Relaxed surfaces of WTi4Ge5Sb5 (P4/n)

Miller indices refer to the conventional cell with roughly a = 8.3 Å, c = 8.2 Å. A slab's termination, or an adsorbate's site, needn't be the most stable one. Unless it was free, the lattice is the bulk crystal's, which may come from another functional.

A (001) slab (20 Ge, 20 Sb, 16 Ti and 4 W atoms), relaxed in r2SCAN:
60
Lattice="8.2657 0 0 0 8.2657 0 0 0 29.1728" pbc="T T F"
Sb 5.402 0.325 7.356
Sb 6.997 3.808 7.356
Sb 3.808 5.402 7.356
Sb 0.325 6.997 7.356
Sb 2.066 2.066 7.51
Ti 7.835 1.234 8.459
Ti 4.564 2.899 8.459
Ti 1.234 4.564 8.459
Ti 2.899 7.835 8.459
W 6.199 6.199 8.608
Ge 1.233 0.405 10.494
Ge 3.728 1.233 10.494
Ge 6.199 2.066 10.5
Ge 0.405 2.899 10.494
Ge 2.899 3.728 10.494
Ge 5.374 4.542 10.545
Ge 7.857 5.374 10.545
Ge 2.066 6.199 10.5
Ge 4.542 7.025 10.545
Ge 7.025 7.857 10.545
Ti 5.381 0.426 12.514
W 2.066 2.066 12.471
Ti 7.018 3.706 12.514
Ti 3.706 5.381 12.514
Ti 0.426 7.018 12.514
Sb 7.87 1.235 13.629
Sb 4.528 2.898 13.629
Sb 1.235 4.528 13.629
Sb 6.199 6.199 13.634
Sb 2.898 7.87 13.629
Sb 5.368 0.395 15.544
Sb 2.066 2.066 15.539
Sb 7.031 3.738 15.544
Sb 3.738 5.368 15.544
Sb 0.395 7.031 15.544
Ti 7.839 1.248 16.659
Ti 4.559 2.885 16.659
Ti 1.248 4.559 16.659
W 6.199 6.199 16.702
Ti 2.885 7.839 16.659
Ge 1.241 0.409 18.628
Ge 3.724 1.241 18.628
Ge 0.409 2.892 18.628
Ge 2.892 3.724 18.628
Ge 6.199 2.066 18.672
Ge 5.366 4.537 18.679
Ge 7.861 5.366 18.679
Ge 2.066 6.199 18.672
Ge 4.537 7.032 18.679
Ge 7.032 7.861 18.679
W 2.066 2.066 20.565
Ti 5.367 0.431 20.714
Ti 7.032 3.702 20.714
Ti 3.702 5.367 20.714
Ti 0.431 7.032 20.714
Sb 6.199 6.199 21.663
Sb 7.941 1.269 21.817
Sb 4.458 2.864 21.817
Sb 1.269 4.458 21.817
Sb 2.864 7.941 21.817

A (001) slab (20 Ge, 20 Sb, 16 Ti and 4 W atoms), relaxed in RPBE:
60
Lattice="8.3857 0 0 0 8.3857 0 0 0 29.3203" pbc="T T F"
Sb 5.479 0.324 7.355
Sb 7.099 3.868 7.355
Sb 3.868 5.479 7.355
Sb 0.324 7.099 7.355
Sb 2.096 2.096 7.521
Ti 7.945 1.253 8.466
Ti 4.634 2.94 8.466
Ti 1.253 4.634 8.466
Ti 2.94 7.945 8.466
W 6.289 6.289 8.619
Ge 1.251 0.412 10.52
Ge 3.781 1.251 10.52
Ge 6.289 2.096 10.528
Ge 0.412 2.942 10.52
Ge 2.942 3.781 10.52
Ge 2.096 6.289 10.528
Ge 5.452 4.608 10.575
Ge 7.97 5.452 10.575
Ge 4.608 7.126 10.575
Ge 7.126 7.97 10.575
W 2.096 2.096 12.518
Ti 5.459 0.432 12.568
Ti 7.119 3.76 12.568
Ti 3.76 5.459 12.568
Ti 0.432 7.119 12.568
Sb 7.988 1.255 13.686
Sb 4.59 2.938 13.686
Sb 1.255 4.59 13.686
Sb 6.289 6.289 13.695
Sb 2.938 7.988 13.686
Sb 5.448 0.397 15.634
Sb 2.096 2.096 15.626
Sb 7.131 3.795 15.634
Sb 3.795 5.448 15.634
Sb 0.397 7.131 15.634
Ti 7.953 1.267 16.753
Ti 4.625 2.926 16.753
Ti 1.267 4.625 16.753
W 6.289 6.289 16.802
Ti 2.926 7.953 16.753
Ge 1.26 0.415 18.746
Ge 3.777 1.26 18.746
Ge 0.415 2.933 18.746
Ge 2.933 3.777 18.746
Ge 6.289 2.096 18.792
Ge 5.444 4.605 18.801
Ge 7.974 5.444 18.801
Ge 2.096 6.289 18.792
Ge 4.605 7.134 18.801
Ge 7.134 7.974 18.801
W 2.096 2.096 20.702
Ti 5.445 0.441 20.854
Ti 7.133 3.752 20.854
Ti 3.752 5.445 20.854
Ti 0.441 7.133 20.854
Sb 6.289 6.289 21.8
Sb 8.061 1.287 21.966
Sb 4.517 2.906 21.966
Sb 1.287 4.517 21.966
Sb 2.906 8.061 21.966

A (001) slab with H added as an adsorbate (20 Ge, 1 H, 20 Sb, 16 Ti and 4 W atoms), relaxed in RPBE with the first 30 atoms held:
61
Lattice="8.3857 0 0 0 8.3857 0 0 0 29.3203" pbc="T T F"
Sb 5.479 0.324 6.105
Sb 7.099 3.868 6.105
Sb 3.868 5.479 6.105
Sb 0.324 7.099 6.105
Sb 2.096 2.096 6.271
Ti 7.945 1.253 7.216
Ti 4.634 2.94 7.216
Ti 1.253 4.634 7.216
Ti 2.94 7.945 7.216
W 6.289 6.289 7.369
Ge 1.251 0.412 9.27
Ge 3.781 1.251 9.27
Ge 6.289 2.096 9.278
Ge 0.412 2.942 9.27
Ge 2.942 3.781 9.27
Ge 5.452 4.608 9.325
Ge 7.97 5.452 9.325
Ge 2.096 6.289 9.278
Ge 4.608 7.126 9.325
Ge 7.126 7.97 9.325
Ti 5.459 0.432 11.318
W 2.096 2.096 11.268
Ti 7.119 3.76 11.318
Ti 3.76 5.459 11.318
Ti 0.432 7.119 11.318
Sb 7.988 1.255 12.436
Sb 4.59 2.938 12.436
Sb 1.255 4.59 12.436
Sb 6.289 6.289 12.445
Sb 2.938 7.988 12.436
Sb 5.446 0.399 14.385
Sb 2.098 2.097 14.376
Sb 7.13 3.797 14.384
Sb 3.795 5.447 14.388
Sb 0.399 7.129 14.384
Ti 7.954 1.266 15.497
Ti 4.628 2.93 15.507
Ti 1.263 4.622 15.505
Ti 2.926 7.951 15.507
W 6.287 6.292 15.556
Ge 1.257 0.416 17.493
Ge 3.78 1.256 17.491
Ge 6.294 2.098 17.539
Ge 0.42 2.93 17.492
Ge 2.942 3.775 17.497
Ge 7.973 5.443 17.544
Ge 2.092 6.282 17.545
Ge 7.134 7.978 17.54
Ge 5.447 4.611 17.552
Ge 4.597 7.139 17.554
W 2.12 2.097 19.457
Ti 5.424 0.442 19.6
Ti 7.112 3.786 19.602
Ti 3.748 5.45 19.616
Ti 0.436 7.103 19.597
Sb 6.28 6.309 20.586
Sb 8.04 1.284 20.69
Sb 4.526 2.905 20.738
Sb 1.278 4.489 20.726
Sb 2.873 8.069 20.743
H 8.21 1.313 22.402

A (001) slab with H added as an adsorbate (20 Ge, 1 H, 20 Sb, 16 Ti and 4 W atoms), relaxed in RPBE with the first 30 atoms held:
61
Lattice="8.3857 0 0 0 8.3857 0 0 0 29.3203" pbc="T T F"
Sb 5.479 0.324 6.105
Sb 7.099 3.868 6.105
Sb 3.868 5.479 6.105
Sb 0.324 7.099 6.105
Sb 2.096 2.096 6.271
Ti 7.945 1.253 7.216
Ti 4.634 2.94 7.216
Ti 1.253 4.634 7.216
Ti 2.94 7.945 7.216
W 6.289 6.289 7.369
Ge 1.251 0.412 9.27
Ge 3.781 1.251 9.27
Ge 6.289 2.096 9.278
Ge 0.412 2.942 9.27
Ge 2.942 3.781 9.27
Ge 5.452 4.608 9.325
Ge 7.97 5.452 9.325
Ge 2.096 6.289 9.278
Ge 4.608 7.126 9.325
Ge 7.126 7.97 9.325
Ti 5.459 0.432 11.318
W 2.096 2.096 11.268
Ti 7.119 3.76 11.318
Ti 3.76 5.459 11.318
Ti 0.432 7.119 11.318
Sb 7.988 1.255 12.436
Sb 4.59 2.938 12.436
Sb 1.255 4.59 12.436
Sb 6.289 6.289 12.445
Sb 2.938 7.988 12.436
Sb 5.449 0.398 14.388
Sb 2.096 2.096 14.381
Sb 7.13 3.795 14.388
Sb 3.795 5.449 14.388
Sb 0.398 7.13 14.388
Ti 7.952 1.269 15.504
Ti 4.627 2.923 15.504
Ti 1.269 4.627 15.504
Ti 2.923 7.952 15.504
W 6.289 6.289 15.556
Ge 1.257 0.415 17.501
Ge 3.778 1.257 17.501
Ge 6.289 2.096 17.537
Ge 0.415 2.936 17.501
Ge 2.936 3.778 17.501
Ge 2.096 6.289 17.537
Ge 5.453 4.598 17.553
Ge 7.98 5.453 17.553
Ge 4.598 7.125 17.553
Ge 7.125 7.98 17.553
W 2.096 2.096 19.482
Ti 5.421 0.447 19.607
Ti 7.157 3.746 19.607
Ti 3.746 5.421 19.607
Ti 0.447 7.157 19.607
Sb 6.289 6.289 20.512
Sb 8.013 1.272 20.709
Sb 4.565 2.921 20.709
Sb 1.272 4.565 20.709
Sb 2.921 8.013 20.709
H 2.096 2.096 21.22

A (001) slab with OH added as an adsorbate (20 Ge, 1 H, 1 O, 20 Sb, 16 Ti and 4 W atoms), relaxed in RPBE with the first 30 atoms held:
62
Lattice="8.3857 0 0 0 8.3857 0 0 0 29.3203" pbc="T T F"
Sb 5.479 0.324 6.105
Sb 7.099 3.868 6.105
Sb 3.868 5.479 6.105
Sb 0.324 7.099 6.105
Sb 2.096 2.096 6.271
Ti 7.945 1.253 7.216
Ti 4.634 2.94 7.216
Ti 1.253 4.634 7.216
Ti 2.94 7.945 7.216
W 6.289 6.289 7.369
Ge 1.251 0.412 9.27
Ge 3.781 1.251 9.27
Ge 6.289 2.096 9.278
Ge 0.412 2.942 9.27
Ge 2.942 3.781 9.27
Ge 5.452 4.608 9.325
Ge 7.97 5.452 9.325
Ge 2.096 6.289 9.278
Ge 4.608 7.126 9.325
Ge 7.126 7.97 9.325
Ti 5.459 0.432 11.318
W 2.096 2.096 11.268
Ti 7.119 3.76 11.318
Ti 3.76 5.459 11.318
Ti 0.432 7.119 11.318
Sb 7.988 1.255 12.436
Sb 4.59 2.938 12.436
Sb 1.255 4.59 12.436
Sb 6.289 6.289 12.445
Sb 2.938 7.988 12.436
Sb 5.447 0.401 14.385
Sb 2.097 2.097 14.385
Sb 7.131 3.792 14.385
Sb 3.792 5.448 14.385
Sb 0.401 7.132 14.385
Ti 7.953 1.261 15.509
Ti 4.626 2.933 15.51
Ti 1.261 4.626 15.509
W 6.29 6.289 15.537
Ti 2.933 7.954 15.509
Ge 1.262 0.412 17.5
Ge 3.783 1.263 17.501
Ge 6.29 2.097 17.534
Ge 0.411 2.932 17.501
Ge 2.931 3.783 17.501
Ge 2.097 6.29 17.535
Ge 4.612 7.127 17.549
Ge 7.126 7.967 17.549
Ge 5.453 4.613 17.551
Ge 7.967 5.454 17.551
W 2.096 2.099 19.453
Ti 5.442 0.444 19.6
Ti 7.142 3.747 19.601
Ti 3.747 5.446 19.602
Ti 0.447 7.137 19.598
Sb 8.057 1.273 20.714
Sb 4.524 2.922 20.702
Sb 1.278 4.521 20.73
Sb 6.291 6.291 20.665
Sb 2.917 8.058 20.708
O 6.187 6.357 22.7
H 6.967 5.909 23.071

A (001) slab with OH added as an adsorbate (20 Ge, 1 H, 1 O, 20 Sb, 16 Ti and 4 W atoms), relaxed in RPBE with the first 30 atoms held:
62
Lattice="8.3857 0 0 0 8.3857 0 0 0 29.3203" pbc="T T F"
Sb 5.479 0.324 6.105
Sb 7.099 3.868 6.105
Sb 3.868 5.479 6.105
Sb 0.324 7.099 6.105
Sb 2.096 2.096 6.271
Ti 7.945 1.253 7.216
Ti 4.634 2.94 7.216
Ti 1.253 4.634 7.216
Ti 2.94 7.945 7.216
W 6.289 6.289 7.369
Ge 1.251 0.412 9.27
Ge 3.781 1.251 9.27
Ge 6.289 2.096 9.278
Ge 0.412 2.942 9.27
Ge 2.942 3.781 9.27
Ge 5.452 4.608 9.325
Ge 7.97 5.452 9.325
Ge 2.096 6.289 9.278
Ge 4.608 7.126 9.325
Ge 7.126 7.97 9.325
Ti 5.459 0.432 11.318
W 2.096 2.096 11.268
Ti 7.119 3.76 11.318
Ti 3.76 5.459 11.318
Ti 0.432 7.119 11.318
Sb 7.988 1.255 12.436
Sb 4.59 2.938 12.436
Sb 1.255 4.59 12.436
Sb 6.289 6.289 12.445
Sb 2.938 7.988 12.436
Sb 5.446 0.394 14.387
Sb 2.096 2.094 14.378
Sb 7.127 3.793 14.384
Sb 3.798 5.449 14.393
Sb 0.4 7.133 14.387
Ti 7.953 1.26 15.496
Ti 4.623 2.91 15.504
Ti 1.268 4.629 15.489
Ti 2.927 7.967 15.518
W 6.288 6.288 15.554
Ge 1.254 0.429 17.524
Ge 6.29 2.073 17.548
Ge 0.413 2.932 17.471
Ge 2.941 3.792 17.464
Ge 5.452 4.594 17.526
Ge 7.978 5.437 17.526
Ge 2.092 6.31 17.545
Ge 7.135 7.963 17.545
Ge 3.756 1.273 17.552
Ge 4.604 7.152 17.582
W 2.057 2.178 19.471
Ti 3.739 5.367 19.545
Ti 7.178 3.684 19.573
Ti 0.393 7.095 19.586
Ti 5.509 0.424 19.695
Sb 6.27 6.163 20.44
Sb 4.533 2.971 20.647
Sb 1.284 4.583 20.699
Sb 8.055 1.24 20.844
Sb 2.337 0.12 21.354
O 4.889 0.02 21.584
H 4.949 0.754 22.224
